Relaxed structures from a DFT study of these cases:
- (dimethylamino)dimethyl(octyl)silane adsorbed on methylated amorphous SiO2 (a model of SiOCH), with 2.8 Si-CH3 and 1.4 OH per nm²
- the reaction O-H* + SiMe2(nOct)(NMe2) → O-SiMe2(nOct)* + HNMe2 (SiMe2(nOct)(NMe2) = (dimethylamino)dimethyl(octyl)silane) on methylated amorphous SiO2 (a model of SiOCH), with 2.8 Si-CH3 and 1.4 OH per nm²

They can include metastable forms and reference structures, such as a clean host or a free molecule. Learned potentials proposed many of the starting structures, and made any amorphous part.

A slab (C8H40O112Si58), relaxed in r2SCAN+rVV10 with the first 68 atoms held:
218
Lattice="16.9037 0 0 -0.0083 17.1644 0 0 0 35" pbc="T T F"
H 10.616 1.342 6
H 2.16 9.924 6
H 2.668 0.668 6.221
H 15.612 7.37 6.189
H 7.798 8.538 6.236
H 11.116 9.25 6.221
H 7.156 15.953 6.189
H 16.245 17.12 6.236
O 8.445 7.943 6.618
O 16.893 16.526 6.618
O 2.127 1.013 6.933
O 10.575 9.595 6.933
O 16.772 5.327 7.092
O 8.316 13.909 7.092
H 2.018 3.974 7.212
H 10.465 12.556 7.212
Si 10.798 1.415 7.449
Si 15.903 6.655 7.436
Si 2.342 9.997 7.449
Si 7.447 15.237 7.436
O 12.301 2.023 7.743
Si 9.534 8.569 7.654
O 3.845 10.605 7.743
Si 1.078 17.151 7.654
H 5.013 0.811 7.884
H 13.461 9.393 7.884
Si 1.007 4.649 8.027
Si 9.455 13.231 8.027
O 9.667 2.399 8.086
O 14.518 6.223 8.147
O 2.218 8.501 8.092
O 1.211 10.981 8.086
O 6.062 14.805 8.147
O 10.665 17.083 8.092
O 10.306 7.273 8.21
O 1.85 15.855 8.21
O 16.693 7.598 8.481
O 8.237 16.18 8.481
O 14.925 2.126 8.704
O 6.469 10.708 8.704
O 0.375 0.865 8.784
O 1.732 5.891 8.81
O 8.822 9.447 8.784
O 10.179 14.474 8.81
O 10.386 4.781 8.875
O 1.93 13.363 8.875
Si 13.327 1.973 9.001
O 0.263 3.551 8.951
Si 1.32 7.47 8.968
Si 4.871 10.555 9.001
O 8.71 12.133 8.951
Si 9.767 16.052 8.968
Si 16.445 2.143 9.301
Si 9.608 3.451 9.312
Si 10.825 6.255 9.346
Si 7.989 10.725 9.301
Si 1.152 12.034 9.312
Si 2.369 14.837 9.346
O 13.062 0.506 9.647
O 4.605 9.089 9.647
O 8.096 3.811 9.835
O 16.543 12.393 9.835
O 12.956 3.131 10.101
O 4.5 11.713 10.101
O 10.351 2.717 10.562
O 1.894 11.3 10.562
O 10.039 6.651 10.685
O 1.583 15.233 10.685
Si 5.176 0.869 9.331
Si 13.624 9.451 9.332
O 6.309 1.992 9.471
O 14.757 10.573 9.471
O 12.416 6.212 9.663
Si 14.006 6.523 9.67
O 3.96 14.795 9.663
Si 5.55 15.106 9.669
O 14.19 8.088 9.99
O 5.735 16.67 9.99
O 3.825 1.24 10.151
O 12.273 9.824 10.151
O 1.277 7.916 10.516
O 9.724 16.498 10.516
Si 7.003 2.901 10.581
Si 15.451 11.482 10.582
O 14.909 5.77 10.809
O 6.454 14.352 10.806
O 16.466 1.989 10.903
O 8.011 10.571 10.904
Si 13.212 0.099 11.211
Si 4.757 8.683 11.212
O 5.828 3.766 11.293
O 14.276 12.347 11.294
O 2.094 2.514 11.547
O 6.186 8.014 11.476
O 14.632 16.593 11.472
O 7.912 1.989 11.582
O 16.36 10.572 11.583
O 10.542 11.093 11.551
Si 3.273 1.402 11.668
Si 13.145 2.995 11.715
O 3.551 7.752 11.72
Si 11.722 9.982 11.669
Si 4.689 11.579 11.715
O 11.998 16.333 11.72
Si 9.472 2.358 11.918
Si 0.548 2.758 11.932
O 0.135 4.352 11.877
Si 1.016 10.941 11.918
Si 8.996 11.34 11.934
O 8.584 12.934 11.877
Si 15.484 4.877 12.039
Si 1.982 8.095 11.953
Si 7.029 13.461 12.037
Si 10.429 16.675 11.952
O 13.118 1.44 12.097
O 14.617 3.527 12.064
Si 10.068 7.358 12.132
O 4.662 10.024 12.097
O 6.161 12.111 12.063
Si 1.611 15.941 12.132
O 11.205 8.532 12.216
O 2.746 17.117 12.218
O 8.652 8.078 12.337
O 0.194 16.658 12.334
O 10.173 1.026 12.517
O 1.718 9.61 12.517
O 4.443 2.009 12.643
O 12.893 10.589 12.644
O 12.137 3.726 12.744
O 3.681 12.311 12.743
Si 5.174 3.471 12.756
Si 7.124 7.875 12.78
Si 13.622 12.052 12.757
Si 15.57 16.454 12.776
O 9.376 3.661 12.866
O 0.919 12.246 12.865
O 1.408 7.07 13.035
O 9.855 15.65 13.034
O 10.198 6.205 13.264
O 6.858 6.363 13.278
O 1.742 14.79 13.265
O 15.303 14.943 13.275
O 0.383 2.177 13.417
O 4.12 4.549 13.36
O 8.828 10.762 13.421
O 12.568 13.128 13.36
O 15.375 5.484 13.539
O 6.919 14.071 13.535
O 6.465 3.654 13.744
H 0.783 4.752 13.737
O 14.913 12.235 13.746
H 9.228 13.333 13.741
O 15.311 0.459 13.888
O 6.857 9.043 13.893
Si 9.678 4.825 13.957
Si 1.221 13.409 13.957
Si 6.835 5.14 14.345
Si 15.282 13.722 14.345
Si 12.197 3.643 14.411
Si 3.742 12.23 14.41
Si 16.175 1.717 14.502
Si 7.715 10.307 14.506
O 1.027 5.055 14.622
Si 1.622 6.579 14.576
O 9.472 13.638 14.625
Si 10.069 15.16 14.576
H 11.444 1.368 14.713
H 13.201 1.387 14.723
H 2.995 9.954 14.712
H 4.752 9.978 14.724
O 15.329 3.044 14.833
O 6.868 11.635 14.829
O 10.811 4.29 14.949
Si 14.954 4.638 14.91
O 13.335 4.658 14.926
Si 4.092 5.082 14.94
O 8.357 5.063 14.88
O 2.353 12.873 14.949
Si 6.495 13.229 14.907
O 4.876 13.251 14.923
O 16.804 13.65 14.881
Si 12.539 13.663 14.94
O 3.209 6.445 14.954
O 11.656 15.026 14.955
C 12.317 1.927 15.051
C 3.867 10.515 15.052
O 5.639 5.474 15.38
H 16.714 7.982 15.433
O 14.086 14.056 15.38
H 8.257 16.564 15.435
H 9.849 0.135 15.695
C 0.839 7.773 15.729
H 1.393 8.713 15.702
C 9.287 16.358 15.728
H 2.535 3.369 15.775
H 10.978 11.957 15.783
O 16.88 1.251 15.882
O 8.415 9.851 15.892
H 0.229 0.333 15.985
H 8.646 8.929 16.009
H 12.305 1.955 16.144
H 4.229 2.934 16.074
C 3.509 3.756 16.07
H 3.854 10.543 16.144
H 12.672 11.509 16.064
C 11.957 12.336 16.071
C 15.5 5.372 16.498
H 15.279 6.438 16.544
C 7.04 13.965 16.494
H 6.818 15.031 16.539
H 16.556 5.213 16.697
H 8.095 13.808 16.695
H 0.842 7.417 16.76
H 9.295 16.006 16.759
H 3.436 4.13 17.094
H 11.898 12.707 17.097
H 14.919 4.882 17.283
H 6.459 13.475 17.28
